Relaxed point defects in HgZn3Te4 (Pmc21)

Each is one defect in a periodic cell, named by the atoms that it adds and removes. Nearby atoms may have rearranged, and its site needn't be the most stable one. Unless it was free, the lattice is the bulk crystal's, which may come from another functional.

One Te vacancy (Hg8Te31Zn24, charge +2), relaxed in r2SCAN+rVV10:
63
Lattice="-8.7028 0 7.1907 8.7028 0 7.1907 0 15.1635 0" pbc="T T T"
Te -2.303 2.763 2.579
Te 2.3 2.766 2.579
Te 0 6.35 2.649
Te -2.156 9.966 2.626
Te 2.155 9.966 2.624
Zn -2.201 5.209 3.58
Zn 2.203 5.211 3.579
Zn 0.001 8.792 3.65
Hg -4.415 1.329 3.725
Hg 4.409 1.33 3.725
Zn -2.709 12.193 3.737
Zn 2.695 12.193 3.739
Hg -0.001 1.992 3.779
Te -6.521 5.147 6.234
Te -2.176 5.129 6.23
Te 2.179 5.13 6.229
Te 6.526 5.148 6.233
Te -4.345 8.781 6.233
Te 4.348 8.782 6.233
Te -6.467 12.392 6.235
Te -2.142 12.396 6.218
Te 2.141 12.396 6.221
Te 6.466 12.393 6.237
Te 0.001 8.775 6.277
Te 0.005 1.4 6.441
Te -4.324 1.391 6.471
Te 4.333 1.393 6.472
Zn -6.483 2.7 7.148
Zn 6.491 2.702 7.149
Zn -2.166 2.692 7.196
Zn 2.174 2.693 7.196
Zn -4.344 6.315 7.182
Zn 0.002 6.298 7.184
Zn 4.348 6.314 7.183
Zn -6.525 9.925 7.163
Zn -2.179 9.938 7.196
Zn 2.181 9.938 7.196
Zn 6.528 9.924 7.165
Hg -4.302 13.867 7.194
Hg -0.002 13.892 7.225
Hg 4.302 13.871 7.19
Te -2.173 2.745 9.813
Te 2.17 2.745 9.814
Te -4.326 6.367 9.834
Te 0 6.365 9.839
Te 4.327 6.365 9.835
Te -2.176 10.036 9.839
Te 2.174 10.032 9.839
Te -4.3 13.826 9.989
Te -0.002 13.773 10.007
Te 4.289 13.827 9.986
Hg -0.003 1.324 10.817
Zn -2.165 5.188 10.779
Zn 2.165 5.187 10.78
Zn -4.329 8.811 10.767
Zn -0.002 8.833 10.772
Zn 4.329 8.809 10.767
Zn -2.171 12.487 10.778
Zn 2.166 12.482 10.776
Te 0.001 8.784 13.433
Te 0.004 1.468 13.649
Hg 0 13.913 13.845
Zn 0.002 6.315 14.37

One Te vacancy (Hg8Te31Zn24, charge -2), loosely relaxed in r2SCAN+rVV10:
63
Lattice="-8.7028 0 7.1907 8.7028 0 7.1907 0 15.1635 0" pbc="T T T"
Hg -0.479 13.213 1.821
Te 2.002 2.735 2.629
Te -0.019 6.435 2.616
Te -2.279 9.962 2.563
Te 2.107 10.234 2.603
Te -1.842 2.64 2.666
Zn -2.178 5.087 3.5
Zn 2.145 5.173 3.541
Zn -0.033 8.919 3.53
Zn -2.38 12.432 3.466
Hg 1.122 15.055 3.545
Hg 4.315 1.521 3.571
Hg -4.175 1.571 3.605
Zn 2.392 12.721 3.599
Te -0.018 1.474 6.082
Te -2.049 12.527 6.076
Te -6.562 5.109 6.214
Te -2.215 5.138 6.198
Te 2.151 5.117 6.217
Te 6.51 5.109 6.209
Te -0.019 8.825 6.214
Te 4.303 8.82 6.2
Te -4.385 8.854 6.228
Te 2.16 12.49 6.207
Te 6.745 12.546 6.242
Te -4.385 1.39 6.417
Te 4.373 1.402 6.407
Te -6.839 12.645 6.36
Hg -4.399 13.726 7.042
Zn -2.161 2.618 7.122
Zn 2.113 2.584 7.134
Zn -4.394 6.342 7.136
Zn -0.033 6.324 7.128
Zn 4.329 6.323 7.127
Zn -2.186 10.097 7.094
Zn 6.473 10.089 7.055
Zn -6.55 10.163 7.082
Zn -6.619 2.614 7.192
Zn 6.598 2.629 7.243
Zn 2.151 10.046 7.169
Hg 4.465 13.8 7.182
Hg 0.054 14.149 7.258
Te -2.074 2.744 9.767
Te 2.137 2.671 9.781
Te 4.31 6.312 9.809
Te -4.388 6.424 9.812
Te -0.025 6.399 9.808
Te -2.215 10.095 9.784
Te 2.151 10.11 9.849
Te -4.151 13.896 9.907
Te 0.004 13.808 9.992
Te 4.268 13.887 10.023
Zn 2.122 5.115 10.737
Zn -2.208 5.183 10.731
Zn 4.273 8.781 10.748
Zn -4.43 8.923 10.713
Zn -0.036 8.881 10.734
Zn -2.141 12.53 10.833
Zn 2.148 12.58 10.918
Hg 0.016 1.302 11.081
Te -0.018 8.833 13.403
Te -0.018 1.153 13.807
Zn -0.027 6.347 14.318

One Te vacancy (Hg8Te31Zn24, charge +1, atomic moments summing to 0.6 μB), relaxed in r2SCAN+rVV10:
63
Lattice="-8.7028 0 7.1907 8.7028 0 7.1907 0 15.1635 0" pbc="T T T"
Te -2.334 2.767 2.57
Te 2.336 2.772 2.572
Te -0.002 6.341 2.644
Te -2.154 9.931 2.611
Te 2.15 9.93 2.611
Zn -2.222 5.209 3.553
Zn 2.222 5.214 3.556
Zn -0.004 8.777 3.673
Zn -2.758 12.16 3.709
Zn 2.756 12.158 3.708
Hg -4.417 1.301 3.759
Hg 4.412 1.299 3.759
Hg 0.001 2.115 3.776
Te -1.982 12.417 6.11
Te 1.994 12.41 6.112
Te -6.517 5.146 6.232
Te -2.175 5.131 6.206
Te 2.18 5.132 6.207
Te 6.52 5.146 6.231
Te -4.332 8.77 6.204
Te 4.335 8.769 6.203
Te 0.001 8.769 6.294
Te -6.398 12.368 6.32
Te 6.404 12.373 6.321
Te 0.001 1.38 6.385
Te -4.314 1.362 6.494
Te 4.318 1.361 6.494
Zn -6.476 2.691 7.146
Zn -2.129 2.688 7.147
Zn 2.132 2.687 7.148
Zn 6.48 2.692 7.144
Zn -2.194 10.008 7.137
Zn 2.197 10.002 7.142
Hg -4.13 13.787 7.146
Zn -4.328 6.316 7.162
Zn 0.002 6.288 7.171
Zn 4.334 6.317 7.163
Zn -6.507 9.894 7.154
Zn 6.508 9.899 7.154
Hg 4.136 13.788 7.152
Hg 0.014 13.957 7.666
Te -2.209 2.759 9.778
Te 2.202 2.757 9.78
Te -4.311 6.374 9.814
Te -0.001 6.353 9.826
Te 4.31 6.372 9.815
Te -2.177 10.065 9.8
Te 2.171 10.056 9.802
Te -4.27 13.821 9.959
Te 4.258 13.818 9.964
Te -0.003 13.828 10.467
Zn -4.313 8.818 10.736
Zn -0.007 8.838 10.712
Zn 4.311 8.816 10.738
Zn -2.165 5.182 10.779
Zn 2.164 5.181 10.78
Hg -0.005 1.51 10.872
Zn -2.213 12.463 10.869
Zn 2.201 12.456 10.87
Te -0.001 8.791 13.392
Te 0.002 1.48 13.705
Hg 0.005 13.878 13.658
Zn 0.001 6.326 14.367

One Te vacancy (Hg8Te31Zn24, charge -1, atomic moments summing to 0.6 μB), relaxed in r2SCAN+rVV10:
63
Lattice="-8.7028 0 7.1907 8.7028 0 7.1907 0 15.1635 0" pbc="T T T"
Hg -0.478 13.355 1.65
Te 2.023 2.672 2.627
Te -0.011 6.428 2.611
Te -2.228 9.991 2.579
Te 2.12 10.218 2.614
Te -1.809 2.64 2.691
Zn -2.366 12.458 3.447
Zn -2.167 5.099 3.501
Hg 0.941 15.087 3.528
Hg -4.162 1.586 3.592
Zn 2.122 5.146 3.552
Zn 0.005 8.899 3.563
Zn 2.367 12.684 3.619
Te 0.012 1.425 6.082
Te -2.09 12.52 6.071
Te -6.557 5.09 6.21
Te -2.211 5.128 6.192
Te 2.145 5.112 6.217
Te 6.516 5.104 6.207
Te -4.387 8.845 6.234
Te -0.018 8.818 6.235
Te 4.306 8.825 6.209
Te 2.111 12.511 6.209
Te 6.686 12.545 6.29
Te -4.381 1.389 6.401
Te 4.413 1.413 6.407
Te -6.849 12.633 6.367
Zn -2.157 2.612 7.084
Zn 2.158 2.585 7.102
Zn -4.395 6.325 7.141
Zn -0.041 6.315 7.138
Zn 4.33 6.319 7.122
Zn -2.188 10.085 7.103
Zn 6.484 10.064 7.075
Zn -6.548 10.151 7.094
Hg -4.422 13.751 7.054
Zn -6.618 2.6 7.182
Zn 2.147 10.046 7.163
Hg 4.39 13.833 7.186
Zn 6.626 2.645 7.268
Hg -0.02 14.117 7.295
Te -2.037 2.734 9.737
Te 2.158 2.677 9.757
Te 4.33 6.328 9.803
Te -4.394 6.394 9.819
Te -0.017 6.4 9.812
Te -2.215 10.106 9.8
Te 2.158 10.115 9.842
Te -4.217 13.909 9.935
Te 0.004 13.809 10.02
Te 4.276 13.901 10.02
Zn 2.136 5.124 10.73
Zn -2.195 5.17 10.725
Zn 4.288 8.806 10.749
Zn -4.415 8.906 10.726
Zn -0.032 8.885 10.735
Hg -4.329 1.537 10.771
Zn -2.148 12.549 10.832
Zn 2.16 12.563 10.928
Hg 0.043 1.322 11.073
Te -0.013 8.832 13.404
Te -0.02 1.145 13.8
Zn -0.016 6.339 14.309

One Te vacancy (Hg8Te31Zn24, charge -3, atomic moments summing to 0.5 μB), relaxed in r2SCAN+rVV10:
63
Lattice="-8.7028 0 7.1907 8.7028 0 7.1907 0 15.1635 0" pbc="T T T"
Hg -0.168 12.92 1.927
Te 2.011 2.783 2.628
Te -0.026 6.419 2.62
Te -2.278 9.966 2.602
Te 2.197 10.095 2.615
Te -1.842 2.605 2.684
Zn -2.306 12.561 3.337
Zn 2.152 12.792 3.326
Hg 0.818 0.033 3.546
Zn -2.171 5.05 3.505
Zn 2.179 5.2 3.513
Zn -0.008 8.913 3.504
Hg -4.187 1.523 3.602
Hg 4.269 1.506 3.588
Te -2.092 12.54 6.019
Te 2.111 12.517 6.041
Te -0.037 1.525 6.197
Te -6.556 5.131 6.212
Te -2.205 5.141 6.206
Te 2.162 5.141 6.204
Te 6.508 5.111 6.244
Te -0.014 8.845 6.207
Te -4.38 8.866 6.22
Te 4.334 8.852 6.202
Te 6.76 12.584 6.321
Te -4.385 1.398 6.43
Te 4.362 1.406 6.428
Te -6.825 12.616 6.37
Zn -0.022 6.347 7.12
Zn -4.376 6.364 7.126
Zn 4.326 6.36 7.132
Zn -6.554 10.131 7.127
Zn -2.18 10.131 7.09
Zn 2.157 10.113 7.112
Zn 6.501 10.111 7.112
Hg -4.396 13.724 7.106
Hg 4.385 13.759 7.146
Zn -6.612 2.632 7.195
Zn -2.184 2.642 7.194
Zn 2.127 2.616 7.154
Hg 0.038 14.104 7.21
Zn 6.596 2.614 7.253
Te -2.08 2.714 9.829
Te 2.135 2.681 9.802
Te 4.321 6.296 9.811
Te -4.32 6.374 9.807
Te -0.018 6.411 9.806
Te -2.197 10.129 9.79
Te 2.17 10.115 9.81
Te -0.008 13.754 9.977
Te -4.217 13.897 9.955
Te 4.21 13.886 9.99
Zn 2.125 5.124 10.733
Zn 4.283 8.774 10.736
Zn -4.356 8.86 10.702
Zn -0.021 8.907 10.713
Zn -2.161 5.15 10.769
Zn -2.185 12.558 10.905
Zn 2.156 12.563 10.944
Hg 0.032 1.223 11.069
Te -0.019 8.837 13.391
Te -0.005 1.163 13.807
Zn -0.028 6.36 14.323

One Hg vacancy (Hg7Te32Zn24, charge -2), relaxed in r2SCAN+rVV10:
63
Lattice="-8.7028 0 7.1907 8.7028 0 7.1907 0 15.1635 0" pbc="T T T"
Te -0.003 13.716 2.494
Te -2.142 2.715 2.616
Te 2.14 2.716 2.615
Te -2.182 10.076 2.609
Te 2.183 10.076 2.608
Te 0 6.38 2.662
Zn 0.001 8.89 3.539
Hg -0.002 1.074 3.579
Hg -4.329 1.287 3.639
Hg 4.325 1.288 3.639
Zn -2.171 5.143 3.586
Zn 2.171 5.144 3.585
Zn -2.09 12.588 3.559
Zn 2.088 12.591 3.556
Te -6.532 5.108 6.24
Te 6.535 5.104 6.24
Te -4.349 8.826 6.247
Te 0.001 8.818 6.238
Te 4.352 8.827 6.249
Te -2.186 12.476 6.193
Te 2.187 12.476 6.191
Te -2.179 5.115 6.252
Te 2.182 5.115 6.251
Te -6.846 12.571 6.296
Te 6.845 12.571 6.296
Te -4.373 1.357 6.447
Te 0.002 1.395 6.38
Te 4.378 1.355 6.446
Zn -6.619 2.601 7.146
Zn 6.625 2.595 7.147
Zn -6.525 10.126 7.095
Zn 6.529 10.124 7.095
Zn -2.187 2.615 7.182
Zn 2.193 2.616 7.18
Zn -4.364 6.336 7.171
Zn 0.001 6.331 7.174
Zn 4.367 6.335 7.171
Zn -2.171 10.046 7.184
Zn 2.173 10.046 7.185
Hg -4.522 13.726 7.161
Hg 4.519 13.723 7.166
Hg 0.001 13.868 7.261
Te -2.155 2.704 9.817
Te 2.153 2.704 9.816
Te -4.356 6.373 9.849
Te 0 6.372 9.844
Te 4.357 6.372 9.849
Te -2.177 10.073 9.852
Te 2.177 10.074 9.852
Te -4.347 13.759 10.003
Te -0.003 13.784 10.021
Te 4.343 13.758 10.005
Zn -2.178 5.148 10.769
Zn 2.179 5.148 10.768
Zn -4.368 8.87 10.766
Zn 0.001 8.856 10.777
Zn 4.369 8.87 10.764
Zn -2.191 12.536 10.909
Zn 2.184 12.537 10.908
Hg -0.001 1.304 11.026
Te 0.002 8.794 13.439
Te 0.005 1.143 13.759
Zn 0 6.325 14.364

One Zn vacancy (Hg8Te32Zn23, charge -2), relaxed in r2SCAN+rVV10:
63
Lattice="-8.7028 0 7.1907 8.7028 0 7.1907 0 15.1635 0" pbc="T T T"
Te 2.18 2.758 2.382
Te -2.181 2.695 2.594
Te 0.019 6.34 2.631
Te 2.178 10.039 2.646
Te -2.171 10.041 2.653
Te -0.005 13.802 2.812
Hg 0.135 1.401 3.61
Hg 4.214 1.407 3.619
Zn 2.175 5.048 3.589
Zn -2.157 5.133 3.571
Zn 0.007 8.805 3.568
Zn -2.165 12.531 3.585
Zn 2.177 12.537 3.555
Hg -4.324 1.339 3.792
Te -2.182 5.087 6.234
Te 2.181 5.098 6.248
Te 6.543 5.091 6.237
Te 0 8.771 6.248
Te 4.354 8.773 6.245
Te -2.18 12.419 6.218
Te 2.178 12.42 6.202
Te 6.551 12.42 6.22
Te -6.521 12.461 6.241
Te -6.519 4.965 6.259
Te -4.35 8.773 6.252
Te 0.012 1.387 6.411
Te 4.366 1.382 6.413
Te -4.526 1.519 6.517
Zn -2.233 2.56 7.137
Zn 6.608 2.565 7.133
Zn -8.608 6.26 7.113
Zn -4.43 6.254 7.123
Zn 2.193 2.631 7.223
Zn -0.012 6.278 7.175
Zn 4.371 6.281 7.175
Zn -6.522 10.009 7.168
Zn -2.179 9.976 7.185
Zn 2.177 9.978 7.18
Zn 6.532 9.975 7.183
Hg -0.004 13.868 7.234
Hg 4.367 13.861 7.228
Hg -4.305 14.024 7.159
Te -2.174 2.696 9.789
Te 2.18 2.727 9.825
Te -4.366 6.336 9.83
Te -0.003 6.358 9.842
Te 4.357 6.356 9.844
Te -2.181 10.043 9.844
Te 2.177 10.047 9.841
Te -4.349 13.808 10.004
Te -0.002 13.8 10.029
Te 4.351 13.799 10.026
Zn -2.186 5.134 10.767
Zn -4.355 8.805 10.757
Zn -0.003 8.833 10.774
Zn 4.354 8.831 10.774
Zn -2.191 12.533 10.777
Zn 2.176 12.526 10.801
Zn 2.177 5.182 10.858
Hg -0.031 1.342 10.985
Te 0.007 8.78 13.443
Te 0.201 1.526 13.707
Hg -0.029 14.032 14.349

One interstitial Te atom (Hg8Te33Zn24, charge -2), loosely relaxed in r2SCAN+rVV10:
65
Lattice="-8.7028 0 7.1907 8.7028 0 7.1907 0 15.1635 0" pbc="T T T"
Zn 0.019 6.342 0.014
Te -2.169 2.643 2.548
Te 2.24 2.72 2.529
Te 2.034 9.927 2.642
Te -0.02 6.282 2.665
Te -2.175 10.011 2.657
Te -0.059 13.756 2.719
Hg 0.089 1.279 3.573
Zn -2.175 5.045 3.587
Zn 2.206 5.135 3.559
Zn -4.273 8.72 3.611
Zn -0.076 8.724 3.612
Zn 4.293 8.975 3.568
Zn 1.898 12.302 3.639
Zn -2.18 12.51 3.589
Te -2.173 4.995 6.229
Te -6.536 5.132 6.216
Te 2.186 5.134 6.216
Te 4.353 8.807 6.234
Te 6.527 12.404 6.185
Te -2.179 12.462 6.216
Te -4.406 1.373 6.33
Te 0.075 1.361 6.33
Te 4.384 1.382 6.288
Te 6.529 5.208 6.304
Te -4.338 8.745 6.259
Te -0.018 8.753 6.259
Te -6.404 12.354 6.259
Te 2.054 12.356 6.253
Zn -6.556 2.636 7.085
Zn 2.217 2.636 7.074
Zn 6.536 2.646 7.1
Zn -2.182 10.02 7.145
Hg 4.29 13.824 7.073
Zn -4.299 6.262 7.152
Zn -0.05 6.269 7.152
Zn 4.335 6.343 7.204
Zn -6.524 9.94 7.197
Zn 2.172 9.945 7.193
Zn 6.528 9.997 7.195
Zn -2.16 2.487 7.442
Hg 0.027 13.85 7.505
Hg -4.379 13.867 7.5
Te -2.166 0.297 9.047
Te 2.133 2.723 9.711
Te -4.469 6.55 9.813
Te 0.109 6.55 9.814
Te 2.317 9.918 9.828
Te -2.179 10.039 9.808
Te -2.155 3.565 9.909
Te 4.372 6.279 9.855
Te 4.4 13.753 9.905
Te -4.645 13.483 10.257
Te 0.294 13.455 10.26
Hg -4.088 1.535 10.675
Hg -0.219 1.492 10.662
Zn 2.142 5.138 10.749
Zn -2.181 12.537 10.705
Hg 4.278 1.273 10.761
Zn 0.054 8.976 10.756
Zn 2.461 12.287 10.835
Zn -2.186 5.832 10.924
Te -0.002 8.806 13.424
Te -0.015 1.379 13.476
Hg 0.06 13.823 14.27

One interstitial Te atom (Hg8Te33Zn24, charge -1, atomic moments summing to 0.6 μB), loosely relaxed in r2SCAN+rVV10:
65
Lattice="-8.7028 0 7.1907 8.7028 0 7.1907 0 15.1635 0" pbc="T T T"
Te 2.216 2.741 2.545
Te -2.165 2.639 2.583
Te -0.017 6.301 2.636
Te 2.058 9.893 2.631
Te -2.177 10.03 2.661
Te -0.04 13.741 2.731
Zn -2.179 5.085 3.515
Hg 0.088 1.255 3.588
Zn 2.182 5.161 3.576
Zn -4.268 8.728 3.607
Zn -0.082 8.736 3.605
Zn 4.318 8.941 3.574
Zn 1.938 12.274 3.596
Zn -2.184 12.529 3.599
Te -2.176 5.061 6.147
Te -6.525 5.136 6.22
Te 2.171 5.14 6.224
Te 4.36 8.797 6.234
Te 2.079 12.346 6.221
Te -6.421 12.35 6.223
Te 6.528 12.403 6.184
Te -2.174 12.488 6.24
Te 4.366 1.39 6.348
Te 6.528 5.155 6.303
Te -4.331 8.762 6.256
Te -0.022 8.768 6.253
Te -4.395 1.326 6.358
Te 0.066 1.318 6.36
Zn 6.54 2.618 7.147
Zn -6.518 2.655 7.099
Zn 2.179 2.657 7.099
Zn -4.296 6.28 7.148
Zn -0.058 6.287 7.148
Hg 4.298 13.807 7.089
Zn -2.161 2.545 7.203
Zn -8.686 6.336 7.182
Zn 4.337 6.333 7.184
Zn -6.527 9.938 7.186
Zn 2.176 9.936 7.188
Zn -2.178 10.032 7.161
Zn 6.525 9.993 7.199
Hg -4.386 13.813 7.498
Hg 0.041 13.802 7.493
Te -2.179 0.441 9.208
Te 2.149 2.737 9.734
Te -2.111 3.525 9.687
Te 4.356 6.293 9.828
Te -4.438 6.501 9.824
Te 0.072 6.513 9.824
Te 2.295 9.886 9.824
Te -2.178 10.04 9.814
Te 4.379 13.75 9.916
Te -4.622 13.521 10.242
Te 0.26 13.497 10.237
Zn -2.189 12.523 10.719
Hg 4.285 1.265 10.775
Hg -0.133 1.518 10.77
Hg -4.162 1.607 10.773
Zn 2.148 5.158 10.76
Zn 0.032 8.948 10.769
Zn 2.414 12.269 10.788
Zn -2.188 5.747 10.951
Te -0.01 8.8 13.427
Te 0.005 1.38 13.541
Hg 0.06 13.8 14.289

One interstitial Te atom (Hg8Te33Zn24, charge -3, atomic moments summing to 0.6 μB), loosely relaxed in r2SCAN+rVV10:
65
Lattice="-8.7028 0 7.1907 8.7028 0 7.1907 0 15.1635 0" pbc="T T T"
Te -2.171 2.663 2.519
Te 2.289 2.759 2.483
Te -0.022 6.3 2.645
Te 2.038 9.946 2.669
Te -2.177 10.001 2.667
Te -0.045 13.783 2.759
Hg 0.127 1.362 3.525
Zn 2.203 5.147 3.537
Zn -2.173 5.059 3.571
Zn -4.285 8.72 3.624
Zn -0.068 8.726 3.626
Zn 4.305 8.971 3.558
Zn -2.186 12.518 3.564
Zn 1.868 12.31 3.74
Te -2.174 12.366 6.14
Te -2.175 5.01 6.206
Te -6.554 5.172 6.194
Te 2.208 5.172 6.194
Te 4.357 8.83 6.228
Te -4.44 1.428 6.265
Te 0.118 1.414 6.26
Te 4.378 1.386 6.279
Te 6.532 5.199 6.272
Te -4.344 8.727 6.27
Te -0.008 8.728 6.272
Te 6.525 12.433 6.28
Te -6.328 12.361 6.358
Te 1.973 12.358 6.351
Zn -6.562 2.683 7.046
Zn 2.228 2.681 7.045
Zn 6.536 2.629 7.086
Zn -4.302 6.249 7.145
Zn -0.047 6.249 7.143
Zn -2.179 9.997 7.135
Hg -8.586 13.831 7.11
Hg 4.225 13.831 7.101
Zn 4.355 6.37 7.183
Zn -6.518 9.935 7.22
Zn 2.169 9.936 7.218
Zn 6.525 10.007 7.212
Zn -2.151 2.447 7.326
Hg -4.277 13.849 7.578
Hg -0.068 13.844 7.582
Te -2.172 0.2 8.862
Te 2.067 2.759 9.671
Te -2.145 3.461 9.829
Te 4.373 6.292 9.835
Te -4.447 6.542 9.805
Te 0.095 6.549 9.803
Te -2.179 10.067 9.808
Te 2.314 9.944 9.859
Te 4.382 13.788 9.941
Te 0.295 13.435 10.416
Te -4.65 13.456 10.417
Hg -0.233 1.331 10.622
Hg -4.085 1.38 10.62
Hg 4.231 1.37 10.715
Zn 2.143 5.147 10.727
Zn 0.045 8.978 10.748
Zn -2.182 12.545 10.799
Zn -2.177 5.717 10.872
Zn 2.487 12.307 10.939
Te -0.006 8.835 13.42
Te -0.009 1.385 13.472
Zn 0.003 6.373 14.374

One interstitial Hg atom (Hg9Te32Zn24, charge +2), loosely relaxed in r2SCAN+rVV10:
65
Lattice="-8.7028 0 7.1907 8.7028 0 7.1907 0 15.1635 0" pbc="T T T"
Hg -0.007 13.799 0.006
Te -2.077 2.794 2.621
Te 1.756 2.856 2.598
Te -0.056 6.489 2.636
Te 2.165 9.981 2.643
Te -2.212 10.071 2.637
Te -0.012 13.619 2.789
Zn -2.169 5.253 3.593
Zn 2.085 5.327 3.59
Zn 4.349 8.83 3.594
Zn -0.048 8.923 3.605
Zn 2.183 12.405 3.581
Zn -2.225 12.486 3.631
Hg -0.195 1.005 3.722
Hg 4.33 0.266 4.421
Te -6.541 5.221 6.233
Te -2.157 5.22 6.233
Te 2.165 5.209 6.229
Te 6.546 5.205 6.227
Te -4.35 8.827 6.238
Te 4.354 8.826 6.242
Te 0 8.885 6.246
Te -6.505 12.444 6.23
Te -2.195 12.446 6.244
Te 2.234 12.467 6.197
Te 6.479 12.472 6.192
Te 0.019 1.361 6.438
Te -4.344 1.612 6.405
Te 4.363 1.502 6.738
Hg -4.35 14.085 6.868
Zn -6.611 2.78 7.135
Zn -2.069 2.772 7.12
Zn 2.076 2.784 7.179
Zn 6.66 2.779 7.165
Zn -4.349 6.373 7.18
Zn 0.006 6.425 7.175
Zn 4.356 6.367 7.181
Zn -6.511 9.991 7.195
Zn -2.192 9.99 7.198
Zn 2.191 10.02 7.181
Zn 6.512 10.026 7.183
Hg 0.022 13.806 7.186
Hg 4.36 13.79 7.443
Te -4.366 13.562 9.748
Te 2.089 2.791 9.821
Te -1.722 2.86 9.778
Te -4.346 6.35 9.841
Te 4.352 6.368 9.83
Te 0.06 6.5 9.827
Te -2.173 9.988 9.836
Te 2.211 10.065 9.824
Hg -4.332 2.668 9.879
Te -0.013 13.631 9.972
Te 4.336 13.867 10.171
Hg 4.359 1.482 10.744
Zn -2.075 5.325 10.777
Zn 2.168 5.254 10.782
Zn 4.352 8.84 10.772
Zn 0.041 8.934 10.795
Zn -2.203 12.415 10.767
Zn 2.19 12.48 10.803
Hg 0.211 1.001 10.925
Te -0.002 8.886 13.437
Te 0.016 1.355 13.637
Zn -0.001 6.424 14.365

One interstitial Hg atom (Hg9Te32Zn24, charge +1, atomic moments summing to 0.6 μB), relaxed in r2SCAN+rVV10:
65
Lattice="-8.7028 0 7.1907 8.7028 0 7.1907 0 15.1635 0" pbc="T T T"
Hg 0.011 13.844 0.023
Te 1.725 3.003 2.447
Te -0.071 6.509 2.638
Te 2.14 9.963 2.648
Te -2.217 10.09 2.64
Te -2.064 2.787 2.679
Te -0.005 13.675 2.807
Zn -2.17 5.25 3.586
Zn 2.091 5.363 3.596
Zn -0.078 8.924 3.614
Zn 2.152 12.389 3.579
Zn -2.215 12.513 3.634
Hg 0.029 1.107 3.687
Hg 4.351 0.414 4.353
Te -6.526 5.233 6.217
Te -2.169 5.232 6.218
Te 2.172 5.161 6.231
Te 6.541 5.163 6.232
Te -4.35 8.836 6.241
Te 4.354 8.823 6.237
Te -6.507 12.445 6.234
Te -2.186 12.444 6.243
Te 2.182 12.443 6.199
Te 6.527 12.443 6.202
Te -0.001 8.851 6.251
Te 0.047 1.38 6.422
Te -4.339 1.526 6.384
Te 4.356 1.394 6.884
Zn -6.579 2.757 7.032
Zn -2.096 2.757 7.03
Hg -4.347 14.018 7.051
Zn 2.128 2.738 7.239
Zn 6.585 2.736 7.231
Zn -4.348 6.382 7.187
Zn 0.013 6.386 7.179
Zn 4.356 6.352 7.167
Zn -6.519 9.999 7.198
Zn -2.18 9.996 7.197
Zn 2.181 10.005 7.183
Zn 6.524 10.006 7.184
Hg 0.003 13.847 7.211
Hg 4.356 13.693 7.403
Te -1.722 2.999 9.638
Te -4.349 6.376 9.848
Te 4.355 6.381 9.822
Te 0.072 6.508 9.828
Te -2.141 9.962 9.838
Te 2.214 10.091 9.83
Te -4.357 13.44 9.832
Hg -4.351 2.554 9.868
Te 2.069 2.788 9.876
Te -0.016 13.675 9.994
Te 4.346 13.854 10.152
Hg 4.354 1.473 10.712
Zn 2.175 5.253 10.776
Zn -2.085 5.358 10.786
Zn -4.351 8.849 10.772
Zn 4.35 8.846 10.773
Zn 0.075 8.922 10.807
Zn -2.167 12.385 10.774
Zn 2.197 12.52 10.811
Hg -0.017 1.107 10.881
Te 0.005 8.852 13.445
Te -0.024 1.382 13.616
Zn -0.005 6.387 14.371

One interstitial Zn atom (Hg8Te32Zn25, charge +2), relaxed in r2SCAN+rVV10:
65
Lattice="-8.7028 0 7.1907 8.7028 0 7.1907 0 15.1635 0" pbc="T T T"
Te -2.066 2.806 2.609
Te 0.005 6.412 2.649
Te -2.188 10.036 2.639
Te 2.182 10.04 2.639
Te 2.087 2.747 2.657
Te 0.004 13.68 2.781
Zn -2.164 5.26 3.6
Zn 2.179 5.255 3.591
Zn -0.002 8.886 3.589
Zn -2.173 12.473 3.598
Zn 2.194 12.483 3.588
Hg -0.176 1.085 3.691
Hg 4.349 1.077 3.945
Te -4.341 1.45 6.247
Te -6.533 5.175 6.244
Te -2.163 5.175 6.245
Te 2.171 5.176 6.232
Te 6.538 5.179 6.235
Te -4.349 8.802 6.243
Te -0.001 8.835 6.242
Te 4.352 8.802 6.243
Te -6.509 12.423 6.208
Te -2.183 12.425 6.208
Te 2.214 12.431 6.2
Te 6.497 12.432 6.199
Te 0.044 1.352 6.437
Te 4.36 1.435 6.601
Zn -6.63 2.718 7.094
Zn -2.053 2.721 7.099
Hg -4.345 13.914 7.122
Zn 2.138 2.747 7.16
Zn 6.582 2.749 7.154
Zn -4.349 6.348 7.185
Zn 4.354 6.34 7.18
Zn 0.01 6.382 7.184
Zn -6.517 9.978 7.185
Zn -2.182 9.98 7.184
Zn 2.182 9.982 7.182
Zn 6.522 9.982 7.182
Hg 0.016 13.788 7.184
Hg 4.357 13.819 7.305
Zn -4.351 2.319 8.695
Te -2.086 2.751 9.849
Te 2.063 2.811 9.803
Te -4.353 6.387 9.839
Te -0.005 6.414 9.841
Te 4.353 6.368 9.837
Te -2.185 10.038 9.829
Te 2.187 10.034 9.829
Te -4.357 13.76 9.936
Te -0.012 13.677 9.972
Te 4.346 13.783 10.089
Hg 4.347 1.373 10.339
Zn -2.179 5.259 10.785
Zn 2.166 5.266 10.79
Zn 4.352 8.845 10.778
Zn -4.352 8.86 10.78
Zn 0 8.888 10.781
Zn -2.204 12.48 10.776
Zn 2.166 12.47 10.788
Hg 0.177 1.081 10.881
Te 0.004 8.836 13.433
Te -0.026 1.35 13.627
Zn -0.003 6.383 14.374
Hg -0.002 13.786 14.375
